Relaxed structures from a DFT study of Ti substituting for Al at the Σ3 (112)[1-10] symmetric tilt grain boundary in L12 Al3Sc

They can include metastable forms and reference structures, such as a clean host or a free molecule. Learned potentials proposed many of the starting structures, and made any amorphous part.

A periodic cell (Al179Sc60Ti, net moment 1.4 μB), relaxed in r2SCAN with the first 40 atoms held:
240
Lattice="11.5587 7.0782 0 -11.5587 7.0782 0 0 0 25.6101" pbc="T T T"
Sc 0 2.244 0.125
Sc 0 9.322 0.125
Al -7.167 4.613 0.354
Al -4.392 4.613 0.354
Al 4.392 4.613 0.354
Al 7.167 4.613 0.354
Al -1.486 4.699 0.416
Al 1.485 4.699 0.416
Al -1.486 11.777 0.416
Al 1.485 11.777 0.416
Sc -2.957 2.21 0.86
Sc 2.957 2.21 0.86
Al -5.78 9.195 0.866
Al 5.779 9.195 0.866
Sc -2.957 9.288 0.86
Sc 2.957 9.288 0.86
Al -10.169 7.025 1.826
Al -1.39 7.025 1.826
Al 1.39 7.025 1.826
Al 10.169 7.025 1.826
Al -7.186 6.944 1.862
Al -4.374 6.944 1.862
Al 4.373 6.943 1.862
Al 7.185 6.943 1.862
Al -5.78 4.835 23.697
Sc -2.883 4.805 23.654
Sc 2.883 4.805 23.654
Al 5.779 4.835 23.697
Sc -2.883 11.883 23.654
Sc 2.883 11.883 23.654
Al 0 4.733 23.753
Al 0 11.811 23.753
Al -9.997 7.127 24.718
Al -1.562 7.127 24.718
Al 1.562 7.127 24.718
Al 9.997 7.127 24.718
Al -7.208 7.172 24.718
Al -4.351 7.172 24.718
Al 4.351 7.172 24.718
Al 7.208 7.172 24.718
Al -2.897 4.567 2.745
Al 2.903 4.567 2.744
Al -2.898 11.645 2.744
Al 2.903 11.645 2.742
Sc -5.776 4.558 2.775
Sc 0.003 4.612 2.778
Sc 5.781 4.559 2.776
Sc 0.002 11.691 2.777
Al -1.42 2.216 3.411
Al 1.424 2.217 3.412
Al -1.421 9.293 3.409
Al 1.424 9.294 3.41
Al -7.221 9.274 3.47
Al -4.333 9.275 3.469
Al 4.338 9.274 3.47
Al 7.226 9.275 3.472
Sc -8.673 6.958 4.356
Al -5.776 6.955 4.351
Sc -2.879 6.958 4.357
Al 0.004 6.974 4.352
Sc 2.886 6.958 4.356
Al 5.782 6.956 4.353
Sc 8.678 6.961 4.356
Al 0.003 14.056 4.351
Al -7.221 4.6 5.221
Al -4.325 4.6 5.224
Al -1.439 4.612 5.224
Al 1.449 4.612 5.224
Al 4.338 4.603 5.226
Al 7.231 4.604 5.224
Al -1.439 11.694 5.221
Al 1.448 11.689 5.214
Al -2.876 2.243 5.99
Sc 0.005 2.249 5.981
Al 2.888 2.246 5.99
Sc -5.773 9.307 5.993
Al -2.875 9.322 5.982
Sc 0.003 9.325 5.975
Al 2.885 9.32 5.983
Sc 5.784 9.305 5.999
Al -7.226 6.944 6.848
Al -4.319 6.942 6.853
Al 4.332 6.94 6.858
Al 7.236 6.944 6.857
Al -10.119 6.957 6.866
Al -1.434 6.954 6.871
Al 1.444 6.953 6.87
Al 10.125 6.961 6.869
Al -5.778 4.575 7.739
Al 5.789 4.578 7.746
Al 0.003 11.687 7.745
Sc 2.889 11.671 7.735
Sc -2.89 4.595 7.772
Al 0.007 4.603 7.752
Sc 2.901 4.595 7.766
Sc -2.883 11.679 7.754
Al -1.42 2.232 8.486
Al 1.443 2.23 8.492
Al -7.22 9.286 8.463
Al -4.318 9.293 8.467
Al -1.429 9.308 8.476
Al 1.436 9.31 8.478
Al 4.332 9.285 8.469
Al 7.231 9.281 8.474
Sc -5.762 6.936 9.31
Sc 5.78 6.928 9.334
Al -8.641 6.927 9.372
Al -2.891 6.942 9.389
Al 2.905 6.939 9.386
Al 8.662 6.942 9.38
Sc 0.008 6.967 9.406
Sc 0.015 14.048 9.415
Al -7.19 4.609 10.356
Al -1.482 4.679 10.38
Al 1.507 4.67 10.383
Al -1.481 11.761 10.354
Al 1.511 11.76 10.369
Al 4.364 4.638 10.48
Al 7.215 4.648 10.453
Al -4.358 4.655 10.515
Sc -2.879 2.259 10.849
Sc 2.912 2.232 10.866
Al -5.75 9.305 10.863
Sc -2.876 9.34 10.855
Sc 2.889 9.335 10.855
Al 5.783 9.295 10.895
Al 0.006 9.413 10.945
Al 0.02 2.329 10.97
Al -7.127 6.905 11.814
Al -4.346 6.981 11.931
Al -1.547 7.014 11.918
Al 1.556 7.015 11.919
Al 4.35 6.972 11.915
Al 7.205 6.965 11.914
Al 9.987 7.014 11.915
Al -9.945 6.994 11.954
Sc 0.005 4.809 12.936
Sc -0.018 11.892 12.909
Al -7.118 9.695 13.12
Al -1.492 2.364 13.223
Al -1.476 9.442 13.224
Al 1.472 9.436 13.22
Al -4.396 9.493 13.17
Al 4.401 9.526 13.164
Al 7.156 9.566 13.154
Al 1.53 2.345 13.251
Sc 2.927 11.92 13.624
Sc -2.946 4.86 13.678
Sc 2.937 4.913 13.683
Al -5.801 5.01 13.709
Al 5.768 5.002 13.703
Sc -2.973 11.924 13.668
Ti -7.338 7.304 14.478
Al -1.399 7.135 14.64
Al 1.376 7.136 14.644
Al 10.173 7.117 14.627
Al -10.206 7.108 14.663
Al -4.441 7.197 14.693
Al 4.37 7.227 14.679
Al 7.188 7.221 14.669
Al -2.906 2.513 15.559
Sc -0.021 2.477 15.591
Al 2.909 2.526 15.58
Sc 0.002 9.548 15.588
Sc -5.777 9.641 15.589
Al -2.903 9.58 15.552
Al 2.904 9.604 15.556
Sc 5.782 9.593 15.594
Al -7.214 4.942 16.212
Al -1.43 4.862 16.235
Al 1.418 4.869 16.237
Al -1.43 11.937 16.219
Al 1.432 11.94 16.23
Al -4.335 4.876 16.288
Al 4.316 4.894 16.295
Al 7.224 4.892 16.288
Al -5.817 7.199 17.091
Al -0.011 0.103 17.163
Sc -8.689 7.211 17.181
Sc -2.892 7.194 17.17
Al -0.006 7.185 17.169
Sc 2.88 7.208 17.172
Al 5.781 7.201 17.169
Sc 8.676 7.196 17.164
Al -1.451 2.465 18.036
Al 1.44 2.474 18.031
Al -4.34 9.547 18.038
Al -1.449 9.539 18.031
Al 1.436 9.538 18.038
Al -7.229 9.559 18.045
Al 4.33 9.558 18.037
Al 7.224 9.551 18.042
Sc -5.784 4.849 18.804
Al -2.886 4.83 18.8
Sc -0.003 4.829 18.792
Al 2.878 4.841 18.805
Sc 5.776 4.848 18.812
Al -2.885 11.909 18.796
Sc -0.004 11.903 18.783
Al 2.883 11.907 18.784
Al -10.124 7.198 19.681
Al -7.23 7.211 19.661
Al -4.336 7.21 19.66
Al -1.443 7.198 19.68
Al 1.436 7.198 19.683
Al 4.327 7.213 19.67
Al 7.231 7.21 19.671
Al 10.114 7.195 19.68
Sc -2.894 2.475 20.578
Al -0.003 2.466 20.561
Sc 2.89 2.478 20.576
Al -0.004 9.544 20.557
Al -5.782 9.576 20.567
Sc -2.898 9.551 20.572
Sc 2.892 9.556 20.571
Al 5.779 9.573 20.562
Al -1.436 4.842 21.287
Al 1.429 4.841 21.288
Al -7.23 4.865 21.276
Al -4.333 4.864 21.277
Al 4.329 4.867 21.282
Al 7.229 4.865 21.278
Al -1.435 11.916 21.286
Al 1.43 11.919 21.283
Sc -5.781 7.211 22.137
Sc 5.781 7.211 22.145
Sc -0.001 0.101 22.214
Al -8.656 7.207 22.192
Al -2.907 7.206 22.19
Sc -0.002 7.18 22.215
Al 2.902 7.207 22.192
Al 8.656 7.205 22.191
Al -1.495 2.384 23.182
Al 1.493 2.384 23.184
Al -1.498 9.463 23.181
Al 1.493 9.463 23.181
Al -7.2 9.496 23.289
Al -4.362 9.496 23.292
Al 4.357 9.496 23.291
Al 7.198 9.497 23.293

A slab (Al179Sc60Ti, net moment 0.8 μB), relaxed in r2SCAN with the first 40 atoms held:
240
Lattice="11.5587 7.0782 0 -11.5587 7.0782 0 0 0 37.88" pbc="T T F"
Sc -2.837 4.815 17.928
Sc 2.929 4.818 17.918
Sc -2.837 11.892 17.928
Sc 2.929 11.896 17.918
Al -5.735 4.847 17.97
Al 0.047 4.75 18.023
Al 5.824 4.847 17.97
Al 0.047 11.828 18.023
Al -9.948 7.14 18.99
Al -1.516 7.138 18.99
Al 1.611 7.14 18.99
Al 10.043 7.139 18.99
Al -7.164 7.185 18.992
Al -4.304 7.18 18.992
Al 4.395 7.185 18.992
Al 7.255 7.18 18.992
Sc 0.047 2.251 20.009
Sc 0.047 9.329 20.009
Al -7.126 4.617 20.231
Al -4.346 4.615 20.234
Al 4.433 4.617 20.231
Al 7.213 4.615 20.234
Al -1.445 4.704 20.295
Al 1.534 4.707 20.292
Al -1.445 11.782 20.295
Al 1.534 11.785 20.292
Sc -2.911 2.212 20.728
Sc 2.998 2.212 20.741
Al -5.736 9.197 20.747
Al 5.823 9.198 20.747
Sc -2.911 9.29 20.728
Sc 2.998 9.29 20.741
Al -7.139 6.947 21.748
Al 4.42 6.946 21.748
Al -10.132 7.026 21.709
Al -1.352 7.026 21.714
Al 1.427 7.026 21.709
Al 10.207 7.026 21.714
Al -4.331 6.947 21.751
Al 7.228 6.947 21.751
Al -2.576 7.131 6.496
Al 8.805 7.22 6.503
Al -0.008 0.577 6.579
Al 0.09 7.746 6.603
Al -5.502 7.125 6.693
Ti 6.033 7.144 6.738
Al 1.646 2.542 7.142
Al 1.765 9.628 7.13
Al -1.621 2.55 7.229
Al -7.163 9.375 7.242
Al 4.482 9.437 7.173
Al 7.277 9.456 7.215
Al -1.68 9.603 7.193
Al -4.297 9.456 7.295
Sc -0.044 5.002 7.476
Sc -0.018 12.005 7.51
Al 5.798 4.729 7.958
Al -5.756 4.783 8.027
Sc 3.024 4.787 8.032
Sc 3.032 11.905 8.028
Sc -2.978 4.827 8.122
Sc -2.99 11.907 8.112
Al -10.038 7.201 8.784
Al 1.548 7.187 8.787
Al -7.168 7.195 8.946
Al -1.425 7.206 8.925
Al 4.404 7.201 8.866
Al 10.139 7.196 8.914
Al -4.242 7.228 9.044
Al 7.309 7.221 9.01
Al 2.933 2.437 9.715
Sc 0.06 2.495 9.712
Al 2.967 9.533 9.686
Sc 0.059 9.563 9.684
Al -2.846 2.466 9.775
Sc -5.739 9.547 9.837
Al -2.849 9.542 9.789
Sc 5.838 9.556 9.827
Al -1.358 4.871 10.501
Al 1.461 4.87 10.47
Al -1.361 11.936 10.496
Al 1.458 11.95 10.456
Al -7.194 4.847 10.581
Al -4.296 4.849 10.622
Al 4.373 4.833 10.569
Al 7.265 4.826 10.618
Al 0.05 0.13 11.385
Sc -8.641 7.203 11.437
Al 0.07 7.214 11.384
Sc 2.951 7.205 11.397
Al -5.745 7.199 11.46
Sc -2.828 7.195 11.484
Al 5.824 7.2 11.451
Sc 8.718 7.194 11.459
Al 1.482 2.491 12.241
Al 1.494 9.564 12.225
Al -1.387 2.483 12.257
Al -7.189 9.547 12.295
Al -4.284 9.548 12.311
Al -1.375 9.56 12.256
Al 4.379 9.551 12.291
Al 7.275 9.552 12.307
Sc -5.737 4.844 13.097
Al -2.828 4.827 13.092
Al 2.922 4.838 13.058
Sc 5.823 4.839 13.096
Sc 0.049 4.851 13.056
Al -2.827 11.902 13.083
Sc 0.054 11.923 13.052
Al 2.923 11.91 13.069
Al -10.076 7.214 13.932
Al -7.196 7.215 13.941
Al -1.382 7.215 13.946
Al 1.496 7.214 13.921
Al 4.368 7.216 13.928
Al 7.278 7.215 13.943
Al 10.167 7.212 13.939
Al -4.279 7.216 13.955
Al 0.045 2.479 14.8
Sc 2.933 2.486 14.83
Al -5.735 9.572 14.818
Sc -2.84 9.557 14.846
Al 0.049 9.556 14.796
Sc 2.936 9.562 14.834
Al 5.823 9.571 14.818
Sc -2.844 2.48 14.851
Al 1.478 4.853 15.546
Al 4.374 4.871 15.546
Al 1.477 11.928 15.548
Al -1.382 4.849 15.557
Al -7.185 4.87 15.55
Al -4.283 4.867 15.558
Al 7.277 4.866 15.554
Al -1.383 11.925 15.554
Sc -5.735 7.219 16.417
Sc 5.825 7.218 16.412
Sc 0.045 0.116 16.474
Al -8.612 7.219 16.455
Al -2.856 7.216 16.466
Sc 0.048 7.195 16.476
Al 2.949 7.218 16.452
Al 8.702 7.214 16.463
Al 1.543 2.396 17.449
Al 1.545 9.473 17.449
Al -1.449 2.394 17.456
Al -1.448 9.473 17.455
Al -7.157 9.506 17.56
Al -4.308 9.504 17.574
Al 4.403 9.506 17.556
Al 7.249 9.503 17.572
Al -2.857 4.577 22.625
Al 2.944 4.574 22.624
Al -2.857 11.654 22.625
Al 2.944 11.652 22.623
Sc -5.739 4.563 22.656
Sc 0.046 4.615 22.652
Sc 5.819 4.563 22.657
Sc 0.046 11.694 22.652
Al -1.382 2.222 23.289
Al 1.465 2.22 23.291
Al -1.382 9.3 23.289
Al 1.465 9.298 23.291
Al 7.268 9.28 23.35
Al -7.175 9.281 23.356
Al -4.29 9.28 23.35
Al 4.384 9.28 23.355
Sc -8.63 6.974 24.237
Al -5.73 6.966 24.233
Al 0.036 6.984 24.223
Sc 2.929 6.974 24.237
Al 5.828 6.966 24.233
Al 0.036 14.062 24.223
Sc -2.843 6.971 24.262
Sc 8.715 6.971 24.262
Al -7.177 4.61 25.11
Al -4.293 4.611 25.101
Al -1.399 4.611 25.09
Al 1.488 4.612 25.101
Al 4.381 4.61 25.111
Al 7.265 4.611 25.101
Al -1.399 11.689 25.089
Al 1.488 11.691 25.1
Al -2.841 2.235 25.895
Sc 0.035 2.249 25.861
Al 2.933 2.244 25.915
Sc -5.723 9.32 25.88
Al -2.841 9.313 25.895
Sc 0.035 9.328 25.861
Al 2.933 9.321 25.914
Sc 5.836 9.32 25.879
Al -10.11 6.968 26.729
Al -7.14 6.963 26.732
Al 1.448 6.968 26.728
Al 4.419 6.963 26.731
Al -4.29 6.959 26.797
Al -1.398 6.962 26.791
Al 7.269 6.959 26.797
Al 10.16 6.962 26.791
Sc -2.844 4.563 27.541
Sc -2.843 11.641 27.541
Al -5.717 4.586 27.65
Al 0.028 4.587 27.639
Sc 2.933 4.628 27.61
Al 5.842 4.586 27.65
Al 0.029 11.666 27.64
Sc 2.933 11.705 27.606
Al 1.449 2.273 28.44
Al -1.379 9.305 28.45
Al -7.139 9.351 28.442
Al 1.449 9.352 28.44
Al 4.42 9.353 28.442
Al -1.379 2.227 28.451
Al -4.305 9.303 28.456
Al 7.253 9.303 28.455
Al -8.625 7.11 28.994
Al 2.934 7.116 28.989
Al -2.843 6.848 29.329
Al 8.715 6.848 29.33
Sc -5.773 6.954 29.367
Sc 0.09 6.952 29.363
Sc 5.784 6.954 29.366
Sc 0.089 14.03 29.364
Al -7.062 4.492 30.185
Al -4.262 4.541 30.177
Al -1.427 4.542 30.18
Al 1.362 4.49 30.178
Al 4.505 4.489 30.185
Al 7.299 4.541 30.178
Al -1.424 11.62 30.18
Al 1.37 11.572 30.178
Sc -2.842 2.107 30.911
Sc 2.938 2.118 30.923
Al 0.012 2.338 30.924
Sc -2.839 9.185 30.911
Sc 2.938 9.192 30.923
Al -5.699 9.416 30.93
Al 0.014 9.418 30.922
Al 5.856 9.418 30.928
Al -8.632 6.223 31.411
Al 2.927 6.215 31.398

A slab (Al179Sc60Ti, net moment 1.4 μB), relaxed in r2SCAN with the first 40 atoms held:
240
Lattice="11.5587 7.0782 0 -11.5587 7.0782 0 0 0 37.88" pbc="T T F"
Sc -2.837 4.815 17.928
Sc 2.929 4.818 17.918
Sc -2.837 11.892 17.928
Sc 2.929 11.896 17.918
Al -5.735 4.847 17.97
Al 0.047 4.75 18.023
Al 5.824 4.847 17.97
Al 0.047 11.828 18.023
Al -9.948 7.14 18.99
Al -1.516 7.138 18.99
Al 1.611 7.14 18.99
Al 10.043 7.139 18.99
Al -7.164 7.185 18.992
Al -4.304 7.18 18.992
Al 4.395 7.185 18.992
Al 7.255 7.18 18.992
Sc 0.047 2.251 20.009
Sc 0.047 9.329 20.009
Al -7.126 4.617 20.231
Al -4.346 4.615 20.234
Al 4.433 4.617 20.231
Al 7.213 4.615 20.234
Al -1.445 4.704 20.295
Al 1.534 4.707 20.292
Al -1.445 11.782 20.295
Al 1.534 11.785 20.292
Sc -2.911 2.212 20.728
Sc 2.998 2.212 20.741
Al -5.736 9.197 20.747
Al 5.823 9.198 20.747
Sc -2.911 9.29 20.728
Sc 2.998 9.29 20.741
Al -7.139 6.947 21.748
Al 4.42 6.946 21.748
Al -10.132 7.026 21.709
Al -1.352 7.026 21.714
Al 1.427 7.026 21.709
Al 10.207 7.026 21.714
Al -4.331 6.947 21.751
Al 7.228 6.947 21.751
Al -2.622 7.147 6.522
Al 8.982 7.123 6.486
Al 0.103 0.583 6.579
Al 0.112 7.697 6.645
Al -5.489 6.941 6.653
Al 6.072 7.131 6.678
Al 1.68 2.551 7.141
Al -1.633 2.5 7.183
Al -7.195 9.341 7.205
Ti -4.441 9.388 7.161
Al 4.43 9.393 7.245
Al -1.698 9.56 7.231
Al 1.726 9.639 7.158
Al 7.299 9.435 7.292
Sc -0.053 4.977 7.512
Sc -0.041 12.023 7.487
Al -5.74 4.693 7.978
Sc 2.993 4.829 8.015
Al 5.802 4.79 8.044
Sc 3.041 11.9 8.023
Sc -2.963 4.792 8.129
Sc -2.985 11.897 8.104
Al -10.006 7.202 8.786
Al 1.556 7.196 8.813
Al -7.141 7.188 8.932
Al -1.415 7.201 8.944
Al 4.396 7.197 8.927
Al 10.143 7.194 8.921
Al -4.233 7.243 8.995
Al 7.312 7.22 9.041
Al 2.939 2.447 9.686
Sc 0.055 2.489 9.691
Al -2.874 9.53 9.716
Al 2.951 9.54 9.726
Sc 0.06 9.561 9.693
Al -2.843 2.451 9.789
Sc 5.833 9.548 9.843
Sc -5.733 9.565 9.815
Al -1.36 4.858 10.508
Al 1.456 4.872 10.464
Al -1.363 11.935 10.492
Al 1.463 11.953 10.46
Al -7.192 4.838 10.575
Al -4.295 4.845 10.609
Al 4.361 4.848 10.564
Al 7.266 4.847 10.626
Al 0.06 0.134 11.384
Sc -8.628 7.207 11.427
Al -5.734 7.196 11.435
Al 0.061 7.214 11.396
Sc 2.929 7.204 11.429
Sc -2.831 7.19 11.473
Al 5.817 7.194 11.455
Sc 8.727 7.191 11.482
Al 1.486 2.489 12.233
Al -1.387 9.564 12.247
Al 1.485 9.572 12.238
Al -1.377 2.481 12.263
Al -7.182 9.548 12.288
Al 4.373 9.548 12.296
Al 7.277 9.548 12.314
Al -4.277 9.55 12.294
Sc -5.735 4.841 13.086
Al -2.826 4.824 13.088
Sc 0.054 4.848 13.058
Al 2.921 4.835 13.067
Sc 5.82 4.84 13.093
Al -2.829 11.906 13.094
Sc 0.046 11.929 13.051
Al 2.919 11.914 13.064
Al -10.071 7.215 13.93
Al -7.193 7.214 13.931
Al -4.278 7.214 13.945
Al -1.386 7.213 13.943
Al 1.487 7.215 13.933
Al 4.364 7.211 13.937
Al 10.174 7.214 13.948
Al 7.28 7.216 13.954
Al 0.048 2.477 14.802
Sc 2.937 2.484 14.83
Al -5.735 9.57 14.813
Sc -2.842 9.557 14.839
Al 0.047 9.556 14.797
Sc 2.937 9.561 14.836
Al 5.825 9.572 14.819
Sc -2.842 2.479 14.852
Al -7.185 4.87 15.546
Al 1.478 4.851 15.55
Al 4.375 4.867 15.55
Al 1.477 11.93 15.546
Al -1.384 4.849 15.556
Al -4.282 4.867 15.555
Al 7.275 4.864 15.557
Al -1.382 11.926 15.557
Sc -5.735 7.218 16.411
Sc 5.823 7.219 16.416
Sc 0.047 0.117 16.478
Al -8.611 7.218 16.452
Al -2.857 7.216 16.463
Sc 0.047 7.194 16.477
Al 2.947 7.218 16.456
Al 8.702 7.215 16.466
Al -1.451 2.394 17.459
Al 1.547 2.395 17.451
Al -1.45 9.473 17.452
Al 1.544 9.474 17.451
Al -7.154 9.507 17.554
Al -4.309 9.503 17.572
Al 4.403 9.507 17.559
Al 7.249 9.504 17.576
Al -2.857 4.577 22.625
Al 2.944 4.574 22.624
Al -2.857 11.655 22.625
Al 2.944 11.652 22.624
Sc -5.739 4.564 22.656
Sc 0.046 4.616 22.651
Sc 5.82 4.563 22.656
Sc 0.046 11.694 22.651
Al -1.383 2.222 23.289
Al 1.465 2.22 23.291
Al -4.29 9.28 23.35
Al -1.382 9.3 23.289
Al 1.465 9.298 23.291
Al -7.175 9.281 23.355
Al 4.384 9.281 23.355
Al 7.268 9.28 23.35
Sc -8.63 6.974 24.236
Al -5.73 6.966 24.233
Al 0.036 6.984 24.223
Sc 2.929 6.974 24.237
Al 5.828 6.966 24.233
Al 0.036 14.063 24.223
Sc -2.843 6.971 24.262
Sc 8.715 6.971 24.262
Al -7.178 4.61 25.111
Al -4.294 4.611 25.101
Al -1.4 4.611 25.089
Al 1.487 4.613 25.1
Al 4.382 4.611 25.11
Al 7.265 4.611 25.101
Al -1.399 11.689 25.089
Al 1.488 11.69 25.101
Al -2.842 2.235 25.895
Sc 0.035 2.25 25.86
Al 2.933 2.243 25.913
Sc -5.723 9.32 25.878
Al -2.841 9.313 25.895
Sc 0.035 9.328 25.861
Al 2.933 9.322 25.914
Sc 5.835 9.32 25.879
Al -10.112 6.968 26.727
Al -7.139 6.963 26.73
Al 1.449 6.968 26.73
Al 4.418 6.963 26.732
Al -4.29 6.959 26.797
Al -1.398 6.962 26.791
Al 7.269 6.959 26.797
Al 10.16 6.962 26.791
Sc -2.844 4.563 27.541
Sc -2.844 11.641 27.541
Al -5.717 4.586 27.65
Al 0.029 4.588 27.639
Sc 2.933 4.627 27.605
Al 5.841 4.586 27.65
Al 0.028 11.665 27.639
Sc 2.933 11.706 27.61
Al -1.38 2.227 28.45
Al 1.448 2.275 28.439
Al -7.138 9.354 28.441
Al 1.449 9.35 28.44
Al 4.419 9.351 28.442
Al -4.306 9.303 28.455
Al -1.379 9.305 28.451
Al 7.253 9.303 28.456
Al -8.625 7.118 28.987
Al 2.933 7.108 28.996
Al -2.844 6.848 29.329
Al 8.715 6.848 29.329
Sc -5.775 6.954 29.366
Sc 0.088 6.953 29.364
Sc 5.786 6.954 29.367
Sc 0.09 14.031 29.363
Al -7.055 4.488 30.185
Al -4.26 4.541 30.177
Al -1.425 4.543 30.179
Al 1.369 4.495 30.177
Al 4.497 4.494 30.185
Al 7.297 4.542 30.177
Al -1.427 11.62 30.18
Al 1.363 11.568 30.178
Sc -2.84 2.107 30.911
Sc 2.938 2.116 30.922
Al 0.014 2.341 30.921
Sc -2.842 9.186 30.911
Sc 2.938 9.194 30.924
Al -5.702 9.419 30.927
Al 0.012 9.417 30.923
Al 5.859 9.416 30.929
Al -8.632 6.218 31.395
Al 2.926 6.221 31.414
